Relaxed structures: F-43m ZnTe(100) on I4/mmm OsAl2(001)

2 cells of ZnTe(100) on 4 of OsAl2(001), with [001] along [010]; the film is strained by +3.5% and +3.5% in the plane and −4.0% along its normal. The learned potential PET-MAD placed the film on the substrate, for up to three pairs of terminations. DFT then relaxed up to 6 Å on each side of the interface, with the rest of the substrate held and the rest of the film rigid, and the same atoms of each slab alone.

The interface (48 Al, 24 Os, 12 Te and 12 Zn atoms), relaxed in r2SCAN+rVV10:
96
Lattice="6.2982 0 0 0 6.2982 0 0 0 56" pbc="T T F"
Al 0.006 0.002 7.605
Al 3.155 0.002 7.605
Al 0.006 3.151 7.605
Al 3.155 3.151 7.605
Os 1.58 1.575 8.921
Os 4.729 1.575 8.921
Os 1.58 4.724 8.921
Os 4.729 4.724 8.921
Al 0.004 0.001 10.241
Al 3.153 0.001 10.241
Al 0.004 3.15 10.241
Al 3.153 3.15 10.241
Al 1.576 1.575 11.72
Al 4.726 1.575 11.72
Al 1.576 4.724 11.72
Al 4.726 4.724 11.72
Os 0 0 13.025
Os 3.149 0 13.025
Os 0 3.149 13.025
Os 3.149 3.149 13.025
Al 1.575 1.575 14.363
Al 4.724 1.575 14.363
Al 1.575 4.724 14.363
Al 4.724 4.724 14.363
Al 0 0 15.831
Al 3.149 0 15.831
Al 0 3.149 15.831
Al 3.149 3.149 15.831
Os 1.575 1.575 17.168
Os 4.724 1.575 17.168
Os 1.575 4.724 17.168
Os 4.724 4.724 17.168
Al 0 0 18.505
Al 3.149 0 18.505
Al 0 3.149 18.505
Al 3.149 3.149 18.505
Al 1.575 1.575 19.973
Al 4.724 1.575 19.973
Al 1.575 4.724 19.973
Al 4.724 4.724 19.973
Os 0 0 21.31
Os 3.149 0 21.31
Os 0 3.149 21.31
Os 3.149 3.149 21.31
Al 1.575 1.575 22.647
Al 4.724 1.575 22.647
Al 1.575 4.724 22.647
Al 4.724 4.724 22.647
Al 0 0 24.116
Al 3.149 0 24.116
Al 0 3.149 24.116
Al 3.149 3.149 24.116
Os 1.575 1.575 25.453
Os 4.724 1.575 25.453
Os 1.575 4.724 25.453
Os 4.724 4.724 25.453
Al 0 0 26.808
Al 3.149 0 26.798
Al 0 3.149 26.799
Al 3.149 3.149 26.79
Al 1.588 1.589 28.272
Al 4.709 1.588 28.268
Al 1.588 4.71 28.268
Al 4.709 4.71 28.272
Os 0 0 29.507
Os 3.149 0 29.558
Os 0 3.149 29.558
Os 3.149 3.149 29.6
Al 4.748 1.549 30.933
Al 1.549 4.749 30.932
Al 1.488 1.488 30.971
Al 4.809 4.81 30.971
Zn 3.149 3.147 32.385
Te 1.524 1.534 33.707
Te 4.761 4.771 33.708
Zn 3.143 0.004 35.142
Zn 6.293 3.153 35.142
Te 4.717 1.579 36.608
Te 1.572 4.724 36.609
Zn 6.294 0.002 38.067
Zn 3.145 3.151 38.067
Te 1.57 1.577 39.528
Te 4.719 4.726 39.528
Zn 3.145 0.002 40.989
Zn 6.294 3.151 40.989
Te 4.719 1.577 42.45
Te 1.57 4.726 42.45
Zn 6.294 0.002 43.911
Zn 3.145 3.151 43.911
Te 1.563 1.569 45.372
Te 4.727 4.737 45.375
Zn 3.139 0.001 46.855
Zn 6.294 3.15 46.852
Zn 6.293 0.003 48.42
Te 4.56 1.734 48.379
Te 1.723 4.566 48.386

The strained slab of F-43m ZnTe(100) alone (12 Te and 12 Zn atoms), relaxed in r2SCAN+rVV10:
24
Lattice="6.2982 0 0 0 6.2982 0 0 0 28" pbc="T T F"
Te 1.413 1.423 6.603
Zn 3.14 3.157 6.568
Te 4.874 4.885 6.602
Zn 3.143 0.003 8.137
Zn 6.289 3.151 8.136
Te 4.712 1.584 9.62
Te 1.578 4.717 9.619
Zn 6.293 0 11.078
Zn 3.144 3.149 11.078
Te 1.57 1.575 12.54
Te 4.719 4.724 12.54
Zn 3.144 0 14.001
Zn 6.293 3.149 14.001
Te 4.719 1.575 15.462
Te 1.57 4.724 15.462
Zn 6.293 0 16.923
Zn 3.144 3.149 16.923
Te 1.562 1.567 18.384
Te 4.727 4.735 18.386
Zn 6.293 3.147 19.863
Zn 3.138 6.297 19.867
Zn 6.292 0.001 21.432
Te 4.559 1.732 21.39
Te 1.722 4.564 21.398

The interface (48 Al, 24 Os, 12 Te and 12 Zn atoms), relaxed in r2SCAN+rVV10:
96
Lattice="6.2982 0 0 0 6.2982 0 0 0 56" pbc="T T F"
Al 0.006 0.002 6.839
Al 3.155 0.002 6.839
Al 0.006 3.151 6.839
Al 3.155 3.151 6.839
Os 1.58 1.575 8.154
Os 4.729 1.575 8.154
Os 1.58 4.724 8.154
Os 4.729 4.724 8.154
Al 0.004 0.001 9.475
Al 3.153 0.001 9.475
Al 0.004 3.15 9.475
Al 3.153 3.15 9.475
Al 1.576 1.575 10.954
Al 4.726 1.575 10.954
Al 1.576 4.724 10.954
Al 4.726 4.724 10.954
Os 0 0 12.259
Os 3.149 0 12.259
Os 0 3.149 12.259
Os 3.149 3.149 12.259
Al 1.575 1.575 13.596
Al 4.724 1.575 13.596
Al 1.575 4.724 13.596
Al 4.724 4.724 13.596
Al 0 0 15.065
Al 3.149 0 15.065
Al 0 3.149 15.065
Al 3.149 3.149 15.065
Os 1.575 1.575 16.402
Os 4.724 1.575 16.402
Os 1.575 4.724 16.402
Os 4.724 4.724 16.402
Al 0 0 17.739
Al 3.149 0 17.739
Al 0 3.149 17.739
Al 3.149 3.149 17.739
Al 1.575 1.575 19.207
Al 4.724 1.575 19.207
Al 1.575 4.724 19.207
Al 4.724 4.724 19.207
Os 0 0 20.544
Os 3.149 0 20.544
Os 0 3.149 20.544
Os 3.149 3.149 20.544
Al 1.575 1.575 21.881
Al 4.724 1.575 21.881
Al 1.575 4.724 21.881
Al 4.724 4.724 21.881
Al 0 0 23.349
Al 3.149 0 23.349
Al 0 3.149 23.349
Al 3.149 3.149 23.349
Os 1.575 1.575 24.686
Os 4.724 1.575 24.686
Os 1.575 4.724 24.686
Os 4.724 4.724 24.686
Al 0 0 26.016
Al 3.149 0 26.036
Al 0 3.149 26.036
Al 3.149 3.149 26.042
Al 4.748 1.55 27.52
Al 1.552 1.552 27.498
Al 1.549 4.748 27.52
Al 4.746 4.746 27.498
Os 3.149 3.149 28.666
Os 3.149 -0.001 28.803
Os 0 3.149 28.803
Os 0 0 28.857
Al 1.638 1.637 30.165
Al 4.589 1.708 30.245
Al 1.707 4.59 30.246
Al 4.661 4.66 30.164
Te 6.294 0.002 31.799
Zn 4.357 1.93 32.783
Zn 1.924 4.363 32.783
Te 6.289 3.149 34.259
Te 3.141 6.297 34.259
Zn 1.543 1.551 35.733
Zn 4.737 4.745 35.733
Te 3.139 3.148 37.188
Te 6.288 6.297 37.188
Zn 4.714 1.574 38.649
Zn 1.565 4.723 38.649
Te 6.288 3.148 40.11
Te 3.139 6.297 40.11
Zn 1.565 1.574 41.571
Zn 4.714 4.723 41.571
Te 3.139 3.148 43.032
Te 6.288 6.297 43.032
Zn 4.727 1.554 44.486
Zn 1.547 4.737 44.487
Te 6.286 3.147 45.966
Te 3.138 6.296 45.967
Zn 1.997 2.007 47.276
Zn 4.281 4.289 47.281
Te 3.131 3.152 49.18

The strained slab of F-43m ZnTe(100) alone (12 Te and 12 Zn atoms), relaxed in r2SCAN+rVV10:
24
Lattice="6.2982 0 0 0 6.2982 0 0 0 32" pbc="T T F"
Te 6.278 6.289 6.927
Zn 5.143 1.144 8.816
Zn 1.131 5.155 8.817
Te 6.287 3.147 10.142
Te 3.136 6.297 10.142
Zn 1.577 1.588 11.62
Zn 4.694 4.704 11.619
Te 3.137 3.144 13.076
Te 6.286 6.293 13.076
Zn 4.712 1.57 14.537
Zn 1.563 4.719 14.537
Te 6.286 3.144 15.998
Te 3.137 6.293 15.998
Zn 1.563 1.57 17.459
Zn 4.712 4.719 17.459
Te 3.137 3.144 18.92
Te 6.286 6.293 18.92
Zn 4.724 1.55 20.374
Zn 1.545 4.733 20.374
Te 6.283 3.143 21.853
Te 3.135 6.292 21.855
Zn 1.995 2.003 23.163
Zn 4.279 4.285 23.169
Te 3.129 3.148 25.067
